Relaxed point defects in Mg4CN4 (Pnma)

Each is one defect in a periodic cell, named by the atoms that it adds and removes. Nearby atoms may have rearranged, and its site needn't be the most stable one. Unless it was free, the lattice is the bulk crystal's, which may come from another functional.

One interstitial He atom (C12HeMg48N48), relaxed in r2SCAN with the lattice free:
109
Lattice="-0.1019 -9.7339 0.0096 -10.2325 -9.8423 -0.0038 -0.2205 -19.4551 -12.7521" pbc="T T T"
He -5.756 -32.323 -12.497
N -3.02 -28.205 -12.474
N -3 -24.967 -12.46
N -2.967 -21.706 -12.476
Mg -9.455 -34.986 -12.197
Mg -9.407 -31.743 -12.204
Mg -9.376 -28.487 -12.205
C -3.998 -30.937 -11.829
C -3.982 -27.751 -11.845
C -3.959 -24.582 -11.786
N -0.447 -26.763 -11.31
N -0.415 -23.516 -11.312
N -0.372 -20.274 -11.322
N -4.897 -30.445 -11.18
N -4.892 -27.288 -11.192
Mg -6.904 -30.146 -11.058
N -4.868 -24.2 -11.079
Mg -6.878 -26.908 -11.046
Mg -6.848 -23.703 -11.037
Mg -1.593 -25.152 -10.682
Mg -1.565 -21.907 -10.696
Mg -1.53 -18.663 -10.701
N -7.883 -31.779 -10.196
N -7.863 -28.53 -10.185
N -7.843 -25.292 -10.17
Mg -9.194 -30.128 -9.812
Mg -9.171 -26.886 -9.804
Mg -9.136 -23.636 -9.809
Mg -4.094 -26.821 -9.303
Mg -4.053 -23.597 -9.273
Mg -4.025 -20.333 -9.294
N -2.744 -25.234 -8.897
N -2.726 -21.989 -8.916
N -2.689 -18.741 -8.92
Mg -6.697 -28.447 -8.404
Mg -6.663 -25.207 -8.399
Mg -6.626 -21.961 -8.412
Mg -1.74 -20.365 -8.049
Mg -1.708 -17.126 -8.045
Mg -1.667 -13.875 -8.044
N -9.981 -30.523 -7.912
N -9.949 -27.278 -7.901
N -9.907 -24.021 -7.901
N -5.471 -23.571 -7.779
N -5.439 -20.323 -7.792
N -5.399 -17.081 -7.794
C -9.04 -27.76 -7.258
C -9.004 -24.511 -7.256
C -8.973 -21.271 -7.273
Mg -4.243 -21.947 -6.91
Mg -4.204 -18.702 -6.915
Mg -4.164 -15.467 -6.911
N -8.017 -21.741 -6.651
N -8.049 -24.986 -6.635
N -7.978 -18.494 -6.648
N -2.617 -20.526 -6.088
N -2.586 -17.284 -6.083
N -2.546 -14.04 -6.085
Mg -6.422 -23.568 -5.815
Mg -6.398 -20.314 -5.822
Mg -6.359 -17.077 -5.813
C -1.626 -17.752 -5.466
C -1.588 -14.509 -5.465
C -1.559 -11.267 -5.479
N -5.194 -21.945 -4.947
N -5.164 -18.701 -4.937
N -5.126 -15.457 -4.938
N -0.681 -14.992 -4.818
N -0.654 -11.757 -4.835
N -0.614 -8.5 -4.833
Mg -8.921 -25.149 -4.675
Mg -8.896 -21.905 -4.692
Mg -8.855 -18.653 -4.688
Mg -3.97 -17.068 -4.318
Mg -3.935 -13.82 -4.327
Mg -3.902 -10.576 -4.332
N -7.922 -20.28 -3.827
N -7.872 -17.037 -3.809
N -7.84 -13.791 -3.816
Mg -6.51 -12.186 -3.463
Mg -6.571 -18.693 -3.421
Mg -6.535 -15.439 -3.428
Mg -1.474 -15.392 -2.922
Mg -1.429 -12.147 -2.93
Mg -1.395 -8.897 -2.932
N -2.72 -10.493 -2.559
N -2.704 -7.252 -2.551
N -2.776 -13.739 -2.54
Mg -9.077 -20.366 -2.046
Mg -9.039 -17.119 -2.035
Mg -9.011 -13.88 -2.043
Mg -3.758 -15.361 -1.668
Mg -3.717 -12.094 -1.698
N -5.684 -11.581 -1.664
Mg -3.686 -8.875 -1.688
N -5.747 -14.99 -1.529
N -5.668 -8.472 -1.548
N -10.221 -18.754 -1.417
N -10.201 -15.513 -1.419
N -10.155 -12.267 -1.423
C -6.598 -11.184 -0.97
C -6.682 -14.554 -0.891
C -6.581 -8.016 -0.892
Mg -1.219 -10.532 -0.537
Mg -1.198 -7.293 -0.534
Mg -1.165 -4.048 -0.537
N -7.647 -17.305 -0.253
N -7.643 -14.103 -0.262
N -7.553 -10.807 -0.287

One N vacancy (C12Mg48N47, charge +3), relaxed in HSE06:
107
Lattice="0 -9.5164 0 -10.1438 0 0 0 0 -12.4549" pbc="T T T"
N -2.803 -8.724 -12.161
N -2.799 -5.55 -12.18
N -2.8 -2.38 -12.179
Mg -9.065 -5.548 -11.799
Mg -9.067 -2.382 -11.798
Mg -8.928 -8.724 -11.567
C -3.855 -8.717 -11.524
C -3.848 -5.545 -11.539
C -3.849 -2.369 -11.537
N -0.174 -7.16 -11.115
N -0.175 -0.769 -11.113
N -0.193 -3.967 -11.049
N -4.867 -5.534 -10.86
N -4.867 -2.367 -10.859
N -4.879 -8.71 -10.848
Mg -6.542 -3.964 -10.767
Mg -6.524 -7.13 -10.725
Mg -6.525 -0.799 -10.725
Mg -1.365 -8.722 -10.461
Mg -1.349 -5.542 -10.411
Mg -1.348 -2.389 -10.412
N -7.66 -5.551 -9.968
N -7.66 -2.38 -9.967
N -7.665 -8.724 -9.913
Mg -8.939 -3.966 -9.494
Mg -8.948 -7.1 -9.439
Mg -8.947 -0.831 -9.439
Mg -3.863 -7.142 -9.177
Mg -3.862 -3.965 -9.184
Mg -3.864 -0.79 -9.176
N -2.574 -8.724 -8.745
N -2.579 -5.556 -8.736
N -2.577 -2.373 -8.736
Mg -6.433 -8.722 -8.222
Mg -6.428 -5.547 -8.245
Mg -6.427 -2.383 -8.246
N -9.94 -8.717 -7.856
Mg -1.469 -7.145 -7.921
N -9.932 -5.559 -7.888
Mg -1.463 -3.964 -7.928
N -9.932 -2.357 -7.886
Mg -1.469 -0.783 -7.918
N -5.256 -3.965 -7.656
N -5.26 -7.136 -7.649
N -5.261 -0.792 -7.649
C -8.922 -8.721 -7.161
C -8.92 -5.553 -7.181
C -8.919 -2.372 -7.181
Mg -4.001 -8.723 -6.865
Mg -3.991 -5.549 -6.871
Mg -3.992 -2.38 -6.873
N -7.88 -8.727 -6.517
N -7.884 -5.55 -6.531
N -7.884 -2.386 -6.53
N -2.242 -7.128 -5.913
N -2.243 -3.962 -5.935
N -2.243 -0.795 -5.911
Mg -6.135 -7.128 -5.664
Mg -6.131 -3.961 -5.683
Mg -6.136 -0.795 -5.664
C -1.203 -7.158 -5.278
C -1.209 -3.984 -5.288
C -1.204 -0.812 -5.274
N -4.872 -8.72 -4.825
N -4.882 -5.541 -4.84
N -4.883 -2.384 -4.841
N -0.197 -7.205 -4.556
Mg -8.684 -5.526 -4.566
N -0.195 -4.003 -4.581
Mg -8.689 -2.404 -4.566
Mg -8.66 -8.723 -4.549
N -0.199 -0.805 -4.55
Mg -3.693 -3.963 -4.267
Mg -3.733 -7.116 -4.25
Mg -3.736 -0.809 -4.248
N -7.557 -7.126 -3.713
N -7.597 -3.959 -3.68
N -7.56 -0.796 -3.709
Mg -6.26 -8.719 -3.301
Mg -6.252 -5.502 -3.32
Mg -6.251 -2.417 -3.32
Mg -1.388 -8.723 -3.241
Mg -1.193 -5.545 -2.97
Mg -1.194 -2.376 -2.967
N -2.452 -7.153 -2.474
N -2.482 -3.962 -2.518
N -2.455 -0.771 -2.472
Mg -8.576 -6.852 -2.007
Mg -8.826 -3.966 -1.984
Mg -8.582 -1.071 -2.005
Mg -3.617 -8.722 -1.681
Mg -3.642 -5.517 -1.731
N -5.276 -3.981 -1.656
Mg -3.644 -2.413 -1.729
N -5.251 -7.16 -1.597
N -5.254 -0.809 -1.594
N -9.992 -5.602 -1.379
N -9.991 -2.327 -1.379
C -6.299 -3.972 -0.966
C -6.278 -7.187 -0.928
C -6.281 -0.761 -0.927
Mg -1.147 -3.962 -0.565
Mg -1.33 -6.938 -0.493
Mg -1.331 -0.99 -0.49
N -7.347 -7.21 -0.314
N -7.343 -3.962 -0.329
N -7.35 -0.716 -0.314

One N vacancy (C12Mg48N47, charge +2, atomic moments summing to 0.3 μB), relaxed in HSE06:
107
Lattice="0 -9.5164 0 -10.1438 0 0 0 0 -12.4549" pbc="T T T"
N -2.809 -8.722 -12.164
N -2.796 -5.558 -12.182
N -2.795 -2.369 -12.181
Mg -9.057 -5.555 -11.832
Mg -9.056 -2.379 -11.832
Mg -8.946 -8.726 -11.629
C -3.859 -8.71 -11.527
C -3.843 -5.544 -11.541
C -3.842 -2.359 -11.54
N -0.175 -7.156 -11.107
N -0.185 -3.966 -11.062
N -0.174 -0.778 -11.106
N -4.863 -5.525 -10.861
N -4.862 -2.356 -10.859
N -4.882 -8.7 -10.849
Mg -6.536 -3.965 -10.764
Mg -6.528 -7.132 -10.736
Mg -6.528 -0.798 -10.736
Mg -1.362 -8.725 -10.469
Mg -1.344 -5.543 -10.428
Mg -1.344 -2.389 -10.427
N -7.652 -5.552 -9.963
N -7.652 -2.381 -9.963
N -7.668 -8.725 -9.93
Mg -8.95 -7.106 -9.464
Mg -8.938 -3.967 -9.51
Mg -8.949 -0.828 -9.463
Mg -3.867 -7.142 -9.177
Mg -3.863 -3.968 -9.18
Mg -3.865 -0.794 -9.178
N -2.578 -8.725 -8.752
N -2.578 -5.558 -8.744
N -2.578 -2.378 -8.742
Mg -6.437 -8.723 -8.222
Mg -6.429 -5.549 -8.235
Mg -6.43 -2.382 -8.234
N -9.948 -8.716 -7.865
Mg -1.468 -7.145 -7.928
N -9.936 -5.556 -7.892
Mg -1.461 -3.966 -7.935
N -9.937 -2.359 -7.891
Mg -1.468 -0.785 -7.927
N -5.261 -7.138 -7.643
N -5.255 -3.966 -7.646
N -5.26 -0.792 -7.644
C -8.93 -8.723 -7.168
C -8.925 -5.555 -7.185
C -8.925 -2.376 -7.185
Mg -3.998 -8.723 -6.855
Mg -3.991 -5.552 -6.859
Mg -3.992 -2.38 -6.859
N -7.889 -8.732 -6.526
N -7.89 -5.556 -6.536
N -7.89 -2.392 -6.535
N -2.244 -7.135 -5.924
N -2.237 -3.965 -5.939
N -2.242 -0.792 -5.921
Mg -6.128 -3.962 -5.65
Mg -6.134 -7.13 -5.641
Mg -6.134 -0.794 -5.641
C -1.206 -7.184 -5.284
C -1.202 -4.012 -5.293
C -1.205 -0.84 -5.28
N -4.87 -8.72 -4.824
N -4.871 -5.546 -4.83
N -4.872 -2.377 -4.829
N -0.198 -7.238 -4.57
Mg -8.67 -5.538 -4.554
N -0.189 -4.052 -4.589
Mg -8.674 -2.401 -4.553
N -0.196 -0.871 -4.566
Mg -8.661 -8.728 -4.541
Mg -3.689 -3.961 -4.261
Mg -3.711 -7.128 -4.243
Mg -3.711 -0.795 -4.243
N -7.551 -7.127 -3.722
N -7.572 -3.963 -3.704
N -7.55 -0.797 -3.722
Mg -6.261 -8.718 -3.298
Mg -6.256 -5.524 -3.303
Mg -6.258 -2.399 -3.304
Mg -1.284 -8.719 -3.11
Mg -1.188 -5.54 -2.971
Mg -1.188 -2.375 -2.969
N -2.458 -7.142 -2.48
N -2.478 -3.958 -2.523
N -2.458 -0.774 -2.477
Mg -8.682 -7.005 -2.024
Mg -8.796 -3.964 -1.997
Mg -8.684 -0.924 -2.025
Mg -3.615 -8.719 -1.696
Mg -3.631 -5.522 -1.735
Mg -3.633 -2.403 -1.733
N -5.262 -7.158 -1.606
N -5.264 -3.985 -1.646
N -5.261 -0.819 -1.602
N -9.974 -5.587 -1.396
N -9.975 -2.342 -1.393
C -6.286 -3.974 -0.957
C -6.291 -7.174 -0.935
C -6.291 -0.777 -0.934
Mg -1.108 -3.962 -0.595
Mg -1.285 -6.958 -0.52
Mg -1.284 -0.965 -0.517
N -7.352 -7.188 -0.314
N -7.33 -3.961 -0.32
N -7.354 -0.734 -0.315

One N vacancy (C12Mg48N47, charge +1), relaxed in HSE06:
107
Lattice="0 -9.5164 0 -10.1438 0 0 0 0 -12.4549" pbc="T T T"
N -2.825 -8.722 -12.16
N -2.8 -5.566 -12.177
N -2.8 -2.361 -12.177
Mg -9.055 -5.558 -11.851
Mg -9.055 -2.373 -11.852
Mg -8.983 -8.724 -11.688
C -3.871 -8.716 -11.521
C -3.845 -5.553 -11.536
C -3.845 -2.362 -11.536
N -0.184 -7.145 -11.087
N -0.182 -3.965 -11.065
N -0.183 -0.786 -11.087
N -4.865 -5.537 -10.851
N -4.864 -2.369 -10.851
N -4.893 -8.712 -10.837
Mg -6.536 -3.964 -10.754
Mg -6.536 -7.134 -10.737
Mg -6.536 -0.795 -10.737
Mg -1.367 -8.723 -10.471
Mg -1.35 -5.54 -10.439
Mg -1.349 -2.39 -10.44
N -7.653 -5.551 -9.951
N -7.652 -2.38 -9.951
N -7.675 -8.724 -9.935
Mg -8.956 -7.111 -9.477
Mg -8.942 -3.965 -9.515
Mg -8.956 -0.82 -9.477
Mg -3.876 -7.139 -9.172
Mg -3.87 -3.966 -9.173
Mg -3.876 -0.793 -9.172
N -2.586 -8.724 -8.756
N -2.584 -5.555 -8.744
N -2.583 -2.376 -8.745
Mg -6.447 -8.723 -8.214
Mg -6.437 -5.547 -8.22
Mg -6.437 -2.382 -8.219
N -9.959 -8.716 -7.865
Mg -1.474 -7.145 -7.932
N -9.947 -5.553 -7.887
Mg -1.466 -3.964 -7.935
N -9.948 -2.362 -7.887
Mg -1.474 -0.783 -7.932
N -5.268 -7.138 -7.634
N -5.258 -3.965 -7.633
N -5.268 -0.791 -7.633
C -8.943 -8.721 -7.166
C -8.934 -5.55 -7.181
C -8.935 -2.376 -7.181
Mg -3.999 -8.723 -6.841
Mg -3.995 -5.555 -6.844
Mg -3.995 -2.375 -6.844
N -7.903 -8.726 -6.524
N -7.899 -5.549 -6.533
N -7.9 -2.388 -6.533
N -2.257 -7.141 -5.933
N -2.231 -3.964 -5.935
N -2.256 -0.787 -5.933
Mg -6.141 -7.133 -5.614
Mg -6.133 -3.963 -5.621
Mg -6.14 -0.793 -5.613
C -1.213 -7.149 -5.297
C -1.194 -3.987 -5.289
C -1.212 -0.826 -5.297
N -4.872 -8.721 -4.817
N -4.868 -5.547 -4.821
N -4.867 -2.378 -4.821
N -0.195 -7.16 -4.601
N -0.181 -4.007 -4.586
N -0.196 -0.855 -4.6
Mg -8.673 -8.724 -4.518
Mg -8.669 -5.546 -4.535
Mg -8.669 -2.387 -4.535
Mg -3.686 -3.962 -4.251
Mg -3.701 -7.134 -4.237
Mg -3.7 -0.79 -4.237
N -7.546 -7.127 -3.724
N -7.557 -3.963 -3.711
N -7.545 -0.798 -3.727
Mg -6.267 -8.72 -3.286
Mg -6.261 -5.54 -3.288
Mg -6.261 -2.384 -3.288
Mg -1.203 -8.717 -2.994
Mg -1.185 -5.545 -2.969
Mg -1.184 -2.372 -2.969
N -2.467 -7.139 -2.488
N -2.474 -3.959 -2.521
N -2.466 -0.779 -2.486
Mg -8.761 -7.118 -2.022
Mg -8.781 -3.964 -2
Mg -8.762 -0.809 -2.024
Mg -3.613 -8.72 -1.705
Mg -3.622 -5.53 -1.733
Mg -3.622 -2.393 -1.732
N -5.268 -7.142 -1.609
N -5.256 -3.976 -1.633
N -5.268 -0.809 -1.609
N -9.962 -5.575 -1.402
N -9.963 -2.354 -1.402
C -6.294 -7.153 -0.929
C -6.278 -3.97 -0.944
C -6.294 -0.787 -0.929
Mg -1.082 -3.963 -0.612
Mg -1.233 -6.995 -0.544
Mg -1.231 -0.93 -0.544
N -7.346 -7.165 -0.299
N -7.322 -3.963 -0.307
N -7.347 -0.76 -0.3

One N vacancy (C12Mg48N47, atomic moments summing to 0.3 μB), relaxed in HSE06:
107
Lattice="0 -9.5164 0 -10.1438 0 0 0 0 -12.4549" pbc="T T T"
N -2.698 -8.809 -12.19
N -2.733 -5.596 -12.163
N -2.703 -2.416 -12.196
Mg -9.078 -5.474 -11.919
Mg -9.06 -2.322 -11.949
Mg -8.944 -8.653 -11.711
C -3.686 -9.25 -11.593
C -3.713 -6.063 -11.578
C -3.683 -2.878 -11.604
N -0.127 -7.088 -11.113
N -0.131 -3.89 -11.087
N -0.123 -0.713 -11.131
N -4.649 -6.531 -10.974
N -4.615 -3.345 -10.992
N -4.626 -0.181 -10.977
Mg -6.587 -7.069 -10.807
Mg -6.566 -3.906 -10.806
Mg -6.562 -0.75 -10.798
Mg -1.314 -8.646 -10.461
Mg -1.297 -5.47 -10.437
Mg -1.296 -2.323 -10.438
N -7.593 -8.674 -9.972
N -7.565 -5.498 -9.959
N -7.555 -2.33 -9.951
Mg -8.872 -3.899 -9.568
Mg -8.873 -0.769 -9.554
Mg -8.891 -7.03 -9.524
Mg -3.793 -7.075 -9.112
Mg -3.781 -3.936 -9.12
Mg -3.807 -0.748 -9.107
N -2.473 -5.512 -8.765
N -2.499 -8.675 -8.724
N -2.491 -2.337 -8.724
Mg -6.385 -8.684 -8.211
Mg -6.352 -5.511 -8.206
Mg -6.367 -2.349 -8.205
Mg -1.513 -0.743 -7.886
N -9.742 -7.687 -7.757
Mg -1.545 -7.091 -7.765
N -9.7 -4.51 -7.774
Mg -1.518 -3.933 -7.785
N -9.73 -1.334 -7.764
N -5.207 -7.103 -7.629
N -5.192 -3.927 -7.632
N -5.207 -0.752 -7.622
C -8.799 -8.109 -7.12
C -8.766 -4.937 -7.123
C -8.791 -1.767 -7.125
Mg -3.979 -8.646 -6.753
Mg -3.945 -2.386 -6.753
Mg -3.868 -5.505 -6.697
N -7.821 -8.539 -6.511
N -7.797 -5.369 -6.502
N -7.823 -2.203 -6.51
N -2.33 -4.065 -5.886
N -2.318 -0.737 -5.919
N -2.327 -6.921 -5.844
Mg -6.187 -7.068 -5.657
Mg -6.165 -3.95 -5.657
Mg -6.188 -0.755 -5.667
C -1.269 -0.728 -5.295
C -1.298 -6.344 -5.234
C -1.302 -4.609 -5.248
N -4.927 -8.677 -4.818
N -4.97 -5.503 -4.79
N -4.928 -2.343 -4.824
Mg -8.762 -8.624 -4.575
Mg -8.794 -2.414 -4.597
N -0.252 -0.701 -4.603
N -0.328 -6.895 -4.498
Mg -8.815 -5.483 -4.547
N -0.332 -4.051 -4.523
Mg -3.76 -7.058 -4.267
Mg -3.722 -3.932 -4.273
Mg -3.789 -0.755 -4.248
N -7.624 -0.732 -3.764
N -7.612 -7.073 -3.726
N -7.632 -3.892 -3.702
Mg -6.357 -8.667 -3.358
Mg -1.372 -8.516 -3.356
Mg -6.357 -2.334 -3.363
Mg -6.371 -5.474 -3.342
Mg -1.226 -2.418 -3.121
Mg -1.191 -5.479 -2.984
N -2.511 -0.703 -2.558
N -2.559 -7.065 -2.453
N -2.579 -3.902 -2.483
Mg -8.757 -6.948 -2.068
Mg -8.752 -0.865 -2.091
Mg -8.87 -3.918 -2.05
Mg -3.529 -8.657 -1.694
Mg -3.584 -5.457 -1.696
Mg -3.55 -2.302 -1.737
N -5.507 -8.213 -1.454
N -10.046 -2.294 -1.475
N -5.501 -1.831 -1.479
N -10.03 -5.533 -1.385
N -5.546 -5.041 -1.444
C -6.48 -7.786 -0.888
C -6.49 -4.556 -0.866
C -6.45 -1.377 -0.887
Mg -1.147 -3.895 -0.603
Mg -1.271 -0.898 -0.577
Mg -1.259 -6.934 -0.534
N -7.506 -7.359 -0.332
N -7.478 -4.087 -0.293
N -7.453 -0.929 -0.315

One N vacancy (C12Mg48N47, charge -1), relaxed in HSE06:
107
Lattice="0 -9.5164 0 -10.1438 0 0 0 0 -12.4549" pbc="T T T"
N -2.71 -8.835 -12.19
N -2.726 -5.64 -12.171
N -2.707 -2.442 -12.193
Mg -9.068 -2.32 -11.979
Mg -9.071 -5.484 -11.945
Mg -8.972 -8.661 -11.788
C -3.692 -9.28 -11.592
C -3.704 -6.098 -11.582
C -3.683 -2.909 -11.602
N -0.126 -7.089 -11.114
N -0.126 -3.893 -11.097
N -0.129 -0.725 -11.124
N -4.643 -6.558 -10.97
N -4.613 -3.381 -10.987
N -4.628 -0.215 -10.97
Mg -6.588 -7.073 -10.803
Mg -6.567 -3.906 -10.8
Mg -6.571 -0.748 -10.802
Mg -1.313 -8.652 -10.476
Mg -1.295 -5.477 -10.461
Mg -1.301 -2.325 -10.458
N -7.589 -8.679 -9.97
N -7.56 -5.5 -9.948
N -7.551 -2.332 -9.943
Mg -8.889 -7.048 -9.55
Mg -8.873 -3.902 -9.578
Mg -8.877 -0.765 -9.571
Mg -3.793 -7.074 -9.105
Mg -3.785 -3.938 -9.117
Mg -3.812 -0.751 -9.098
N -2.467 -5.508 -8.78
N -2.497 -8.677 -8.734
N -2.489 -2.339 -8.73
Mg -6.39 -8.683 -8.2
Mg -6.359 -5.511 -8.19
Mg -6.373 -2.351 -8.193
Mg -1.515 -0.745 -7.89
N -9.733 -7.633 -7.756
Mg -1.545 -7.09 -7.777
N -9.697 -4.456 -7.764
Mg -1.523 -3.935 -7.786
N -9.722 -1.284 -7.758
N -5.208 -7.101 -7.622
N -5.192 -3.925 -7.623
N -5.212 -0.754 -7.611
C -8.799 -8.075 -7.119
C -8.769 -4.901 -7.118
C -8.79 -1.734 -7.122
Mg -3.975 -8.645 -6.74
Mg -3.876 -5.501 -6.68
Mg -3.944 -2.387 -6.736
N -7.831 -8.524 -6.511
N -7.806 -5.35 -6.503
N -7.828 -2.188 -6.51
N -2.343 -6.902 -5.876
N -2.334 -4.055 -5.885
N -2.325 -0.723 -5.925
Mg -6.189 -7.073 -5.631
Mg -6.171 -3.951 -5.631
Mg -6.193 -0.755 -5.642
C -1.31 -6.339 -5.252
C -1.275 -0.735 -5.299
C -1.305 -4.611 -5.248
N -4.927 -8.679 -4.813
N -4.97 -5.509 -4.778
N -4.925 -2.345 -4.815
Mg -8.773 -8.617 -4.562
Mg -8.785 -2.394 -4.579
N -0.253 -0.739 -4.618
N -0.338 -6.897 -4.532
Mg -8.818 -5.493 -4.535
N -0.335 -4.058 -4.522
Mg -3.74 -7.072 -4.264
Mg -3.724 -3.938 -4.263
Mg -3.782 -0.751 -4.242
N -7.622 -0.729 -3.77
N -7.611 -7.068 -3.734
N -7.624 -3.895 -3.717
Mg -6.366 -8.664 -3.35
Mg -6.368 -2.323 -3.353
Mg -6.379 -5.487 -3.328
Mg -1.279 -8.543 -3.215
Mg -1.225 -2.425 -3.117
Mg -1.187 -5.488 -2.987
N -2.529 -0.72 -2.553
N -2.566 -7.068 -2.465
N -2.581 -3.908 -2.481
Mg -8.827 -7.056 -2.076
Mg -8.861 -3.919 -2.058
Mg -8.828 -0.757 -2.1
Mg -3.538 -8.658 -1.702
Mg -3.577 -5.47 -1.695
Mg -3.552 -2.305 -1.725
N -5.504 -8.194 -1.458
N -10.035 -2.306 -1.487
N -5.506 -1.82 -1.475
N -10.015 -5.528 -1.4
N -5.535 -5.025 -1.441
C -6.464 -7.751 -0.877
C -6.48 -4.545 -0.862
C -6.459 -1.368 -0.883
Mg -1.212 -6.975 -0.571
Mg -1.126 -3.897 -0.627
Mg -1.222 -0.851 -0.624
N -7.475 -7.314 -0.309
N -7.468 -4.078 -0.288
N -7.457 -0.922 -0.306

One N vacancy (C12Mg48N47, charge -3), relaxed in HSE06:
107
Lattice="0 -9.5164 0 -10.1438 0 0 0 0 -12.4549" pbc="T T T"
N -2.729 -8.726 -12.167
N -2.741 -5.517 -12.158
N -2.703 -2.351 -12.177
Mg -8.942 -2.21 -12.056
Mg -8.927 -5.275 -12.036
Mg -8.829 -8.698 -11.906
C -3.693 -9.18 -11.55
C -3.661 -2.822 -11.565
C -3.69 -5.998 -11.548
N -0.097 -7.009 -11.159
N -0.112 -3.822 -11.084
N -0.112 -0.652 -11.105
Mg -6.572 -3.75 -11.005
Mg -6.571 -0.664 -10.999
N -4.608 -6.479 -10.922
N -4.567 -3.303 -10.922
N -4.615 -0.109 -10.904
Mg -6.559 -6.952 -10.802
Mg -1.257 -8.575 -10.516
Mg -1.248 -5.401 -10.487
Mg -1.255 -2.243 -10.469
N -7.548 -8.546 -9.983
N -7.523 -5.362 -9.969
N -7.484 -2.196 -9.91
Mg -8.864 -6.952 -9.641
Mg -8.806 -3.773 -9.627
Mg -8.817 -0.664 -9.596
Mg -3.783 -6.983 -9.076
Mg -3.786 -3.817 -9.083
Mg -3.792 -0.625 -9.084
N -2.448 -8.547 -8.767
N -2.452 -5.386 -8.76
N -2.465 -2.204 -8.736
Mg -6.376 -8.58 -8.22
Mg -6.37 -5.392 -8.212
Mg -6.339 -2.23 -8.22
Mg -1.504 -6.962 -7.872
Mg -1.501 -3.793 -7.875
Mg -1.502 -0.605 -7.88
N -9.687 -6.515 -7.758
N -9.683 -3.346 -7.758
N -9.685 -0.172 -7.742
N -5.199 -6.994 -7.581
N -5.185 -3.832 -7.579
N -5.189 -0.633 -7.581
C -8.765 -9.211 -7.113
C -8.763 -6.059 -7.117
C -8.752 -2.877 -7.138
Mg -4.047 -8.562 -6.655
Mg -4.037 -5.398 -6.663
Mg -4.017 -2.216 -6.705
N -7.8 -8.74 -6.518
N -7.8 -5.607 -6.504
N -7.783 -2.415 -6.544
N -2.416 -7.163 -5.921
N -2.39 -4.01 -5.936
N -2.408 -0.797 -5.939
Mg -6.201 -3.791 -5.575
Mg -6.206 -0.632 -5.58
Mg -6.2 -6.965 -5.459
C -1.417 -7.627 -5.367
C -1.408 -4.484 -5.36
C -1.421 -1.285 -5.383
N -0.456 -8.098 -4.799
N -0.466 -4.969 -4.776
N -4.961 -2.224 -4.825
N -0.474 -1.784 -4.82
N -4.971 -8.568 -4.705
N -4.966 -5.391 -4.711
Mg -8.645 -2.214 -4.593
Mg -8.624 -8.538 -4.523
Mg -8.626 -5.39 -4.533
Mg -3.826 -6.976 -4.066
Mg -3.831 -3.783 -4.127
Mg -3.845 -0.66 -4.11
N -7.689 -3.792 -3.793
N -7.677 -0.648 -3.815
N -7.63 -6.97 -3.67
Mg -6.277 -2.219 -3.182
Mg -6.323 -8.754 -3.075
Mg -6.318 -5.196 -3.074
Mg -1.327 -8.569 -2.903
Mg -1.344 -5.407 -2.887
Mg -1.325 -2.23 -2.933
N -2.546 -3.804 -2.506
N -2.527 -0.636 -2.488
N -2.57 -6.999 -2.415
Mg -8.852 -6.979 -2.017
Mg -8.769 -3.776 -1.982
Mg -8.713 -0.748 -2.006
N -5.393 -3.628 -1.697
Mg -3.822 -2.2 -1.678
N -5.39 -0.743 -1.711
Mg -3.786 -8.696 -1.624
N -5.337 -6.917 -1.607
Mg -3.824 -5.176 -1.596
N -10.074 -2.205 -1.48
N -10.029 -5.413 -1.446
C -6.442 -2.919 -0.993
C -6.436 -1.463 -0.989
C -6.365 -6.957 -0.948
Mg -1.228 -6.875 -0.559
Mg -1.1 -3.787 -0.628
Mg -1.252 -0.801 -0.557
N -7.497 -3.666 -0.353
N -7.417 -7 -0.316
N -7.513 -0.723 -0.341
